Relaxed structures from a DFT study of Si(CH3)3 adsorbed on Pt(111)

They can include metastable forms and reference structures, such as a clean host or a free molecule. Learned potentials proposed many of the starting structures, and made any amorphous part.

A slab (C3H9Pt76Si), relaxed in rev-vdW-DF2 with the first 38 atoms held:
89
Lattice="12.1874 0 0 -6.0937 10.5546 0 0 0 25" pbc="T T F"
Pt 0 0 6
Pt 4.811 0.555 6
Pt 9.622 1.111 6
Pt 2.245 1.667 6
Pt 7.056 2.222 6
Pt -0.321 2.777 6
Pt 4.49 3.333 6
Pt 9.301 3.889 6
Pt 1.924 4.444 6
Pt 6.735 5 6
Pt -0.641 5.555 6
Pt 4.169 6.111 6
Pt -3.207 6.666 6
Pt 1.604 7.222 6
Pt 6.414 7.777 6
Pt -0.962 8.333 6
Pt 3.849 8.888 6
Pt -3.528 9.444 6
Pt 1.283 9.999 6
Pt 3.207 0.37 8.283
Pt 8.018 0.926 8.283
Pt 0.641 1.481 8.283
Pt 5.452 2.037 8.283
Pt 10.263 2.592 8.283
Pt 2.886 3.148 8.283
Pt 7.697 3.703 8.283
Pt 0.321 4.259 8.283
Pt 5.132 4.814 8.283
Pt -2.245 5.37 8.283
Pt 2.566 5.925 8.283
Pt 7.377 6.481 8.283
Pt 0 7.036 8.283
Pt 4.811 7.592 8.283
Pt -2.566 8.147 8.283
Pt 2.245 8.703 8.283
Pt -5.132 9.258 8.283
Pt -0.321 9.814 8.283
Pt 4.49 10.369 8.283
Pt 6.415 0.738 10.541
Pt 3.845 1.848 10.541
Pt 8.669 2.399 10.54
Pt 1.286 2.961 10.542
Pt 6.097 3.516 10.54
Pt -1.277 4.064 10.54
Pt 3.532 4.63 10.541
Pt 8.343 5.18 10.541
Pt 0.967 5.739 10.541
Pt 5.778 6.301 10.542
Pt -1.601 6.847 10.542
Pt 3.216 7.411 10.541
Pt -4.167 7.961 10.541
Pt 0.643 8.516 10.542
Pt -1.93 9.628 10.54
Pt 2.891 10.182 10.542
Pt 1.589 0.182 10.568
Pt 11.24 1.279 10.568
Pt 5.464 9.089 10.566
Pt 4.82 0.563 12.833
Pt 9.627 1.12 12.834
Pt 2.256 1.677 12.833
Pt 7.061 2.232 12.833
Pt -0.313 2.79 12.834
Pt 4.5 3.343 12.834
Pt 9.309 3.897 12.833
Pt 1.933 4.453 12.837
Pt 6.744 5.005 12.835
Pt -0.633 5.565 12.834
Pt 4.177 6.119 12.835
Pt -3.199 6.673 12.835
Pt 1.611 7.23 12.834
Pt 6.423 7.782 12.833
Pt -0.952 8.34 12.834
Pt 3.856 8.894 12.833
Pt -3.517 9.45 12.834
Pt 1.29 10.008 12.836
Pt 0.008 0.008 13.031
Si 0.011 0.014 15.408
H 2.215 1.178 15.72
H 10.088 1.341 15.723
H -0.674 2.411 15.72
H 6.01 8.079 15.728
H 4.371 8.779 15.731
H -3.666 9.963 15.729
C 1.767 0.228 16.052
C 11.136 1.43 16.051
C 5.411 8.943 16.057
H 1.737 0.23 17.157
H 11.155 1.409 17.155
H 5.425 8.972 17.161

A slab (C3H9Pt76Si), relaxed in rev-vdW-DF2 with the first 38 atoms held:
89
Lattice="12.1874 0 0 -6.0937 10.5546 0 0 0 25" pbc="T T F"
Pt 0 0 6
Pt 4.811 0.555 6
Pt 9.622 1.111 6
Pt 2.245 1.667 6
Pt 7.056 2.222 6
Pt -0.321 2.777 6
Pt 4.49 3.333 6
Pt 9.301 3.889 6
Pt 1.924 4.444 6
Pt 6.735 5 6
Pt -0.641 5.555 6
Pt 4.169 6.111 6
Pt -3.207 6.666 6
Pt 1.604 7.222 6
Pt 6.414 7.777 6
Pt -0.962 8.333 6
Pt 3.849 8.888 6
Pt -3.528 9.444 6
Pt 1.283 9.999 6
Pt 3.207 0.37 8.283
Pt 8.018 0.926 8.283
Pt 0.641 1.481 8.283
Pt 5.452 2.037 8.283
Pt 10.263 2.592 8.283
Pt 2.886 3.148 8.283
Pt 7.697 3.703 8.283
Pt 0.321 4.259 8.283
Pt 5.132 4.814 8.283
Pt -2.245 5.37 8.283
Pt 2.566 5.925 8.283
Pt 7.377 6.481 8.283
Pt 0 7.036 8.283
Pt 4.811 7.592 8.283
Pt -2.566 8.147 8.283
Pt 2.245 8.703 8.283
Pt -5.132 9.258 8.283
Pt -0.321 9.814 8.283
Pt 4.49 10.369 8.283
Pt 1.609 0.183 10.542
Pt 11.226 1.294 10.541
Pt 8.656 2.404 10.541
Pt 1.292 2.955 10.541
Pt 6.096 3.516 10.542
Pt -1.28 4.072 10.54
Pt 3.533 4.62 10.54
Pt 8.344 5.185 10.542
Pt 0.966 5.735 10.541
Pt 5.777 6.295 10.541
Pt -1.599 6.856 10.542
Pt 3.209 7.404 10.541
Pt -4.16 7.966 10.541
Pt 0.644 8.517 10.542
Pt 5.454 9.071 10.541
Pt 2.882 10.184 10.541
Pt 6.399 0.738 10.568
Pt 3.864 1.835 10.568
Pt -1.912 9.645 10.566
Pt 0.009 0.009 12.833
Pt 9.633 1.119 12.836
Pt 2.252 1.679 12.834
Pt 7.068 2.228 12.833
Pt -0.315 2.787 12.834
Pt 4.494 3.344 12.834
Pt 9.311 3.897 12.835
Pt 1.932 4.454 12.836
Pt 6.744 5.007 12.833
Pt -0.633 5.561 12.836
Pt 4.178 6.12 12.834
Pt -3.2 6.672 12.837
Pt 1.611 7.23 12.832
Pt 6.422 7.785 12.834
Pt -0.958 8.338 12.833
Pt 3.859 8.895 12.834
Pt -3.517 9.447 12.833
Pt 1.295 10.009 12.834
Pt 4.819 0.564 13.034
Si 4.825 0.571 15.411
H 2.419 1.217 15.727
H 6.588 2.332 15.724
H 4.961 3.061 15.722
H -0.627 8.719 15.733
H 0.819 9.763 15.723
H -3.491 9.999 15.732
C 3.066 0.389 16.057
C 5.547 2.188 16.052
C -0.229 9.694 16.056
H 3.095 0.395 17.162
H 5.535 2.163 17.157
H -0.241 9.722 17.161

A slab (C3H9Pt76Si), relaxed in rev-vdW-DF2 with the first 38 atoms held:
89
Lattice="12.1874 0 0 -6.0937 10.5546 0 0 0 25" pbc="T T F"
Pt 0 0 6
Pt 4.811 0.555 6
Pt 9.622 1.111 6
Pt 2.245 1.667 6
Pt 7.056 2.222 6
Pt -0.321 2.777 6
Pt 4.49 3.333 6
Pt 9.301 3.889 6
Pt 1.924 4.444 6
Pt 6.735 5 6
Pt -0.641 5.555 6
Pt 4.169 6.111 6
Pt -3.207 6.666 6
Pt 1.604 7.222 6
Pt 6.414 7.777 6
Pt -0.962 8.333 6
Pt 3.849 8.888 6
Pt -3.528 9.444 6
Pt 1.283 9.999 6
Pt 3.207 0.37 8.283
Pt 8.018 0.926 8.283
Pt 0.641 1.481 8.283
Pt 5.452 2.037 8.283
Pt 10.263 2.592 8.283
Pt 2.886 3.148 8.283
Pt 7.697 3.703 8.283
Pt 0.321 4.259 8.283
Pt 5.132 4.814 8.283
Pt -2.245 5.37 8.283
Pt 2.566 5.925 8.283
Pt 7.377 6.481 8.283
Pt 0 7.036 8.283
Pt 4.811 7.592 8.283
Pt -2.566 8.147 8.283
Pt 2.245 8.703 8.283
Pt -5.132 9.258 8.283
Pt -0.321 9.814 8.283
Pt 4.49 10.369 8.283
Pt 6.415 0.738 10.541
Pt 3.845 1.848 10.541
Pt 8.669 2.399 10.541
Pt 1.286 2.961 10.542
Pt 6.097 3.516 10.54
Pt -1.277 4.064 10.54
Pt 3.532 4.63 10.541
Pt 8.343 5.18 10.541
Pt 0.967 5.739 10.541
Pt 5.778 6.301 10.542
Pt -1.602 6.847 10.542
Pt 3.216 7.411 10.541
Pt -4.167 7.961 10.541
Pt 0.643 8.516 10.542
Pt -1.93 9.628 10.54
Pt 2.891 10.182 10.542
Pt 1.589 0.182 10.568
Pt 11.24 1.279 10.568
Pt 5.464 9.089 10.566
Pt 4.82 0.564 12.833
Pt 9.627 1.121 12.835
Pt 2.256 1.676 12.834
Pt 7.061 2.232 12.834
Pt -0.313 2.789 12.833
Pt 4.5 3.342 12.834
Pt 9.309 3.896 12.833
Pt 1.934 4.453 12.837
Pt 6.744 5.005 12.835
Pt -0.633 5.565 12.834
Pt 4.177 6.119 12.835
Pt -3.199 6.673 12.835
Pt 1.611 7.23 12.834
Pt 6.422 7.782 12.835
Pt -0.952 8.34 12.833
Pt 3.856 8.895 12.832
Pt -3.517 9.45 12.833
Pt 1.29 10.008 12.836
Pt 0.008 0.008 13.031
Si 0.012 0.013 15.408
H 2.288 1.024 15.739
H 10.186 1.477 15.744
H -0.51 2.454 15.704
H 5.843 8.093 15.746
H 4.253 8.898 15.714
H -3.708 9.799 15.71
C 1.779 0.099 16.052
C 11.243 1.503 16.052
C 5.296 8.996 16.057
H 1.751 0.078 17.156
H 11.282 1.493 17.156
H 5.291 9.034 17.161
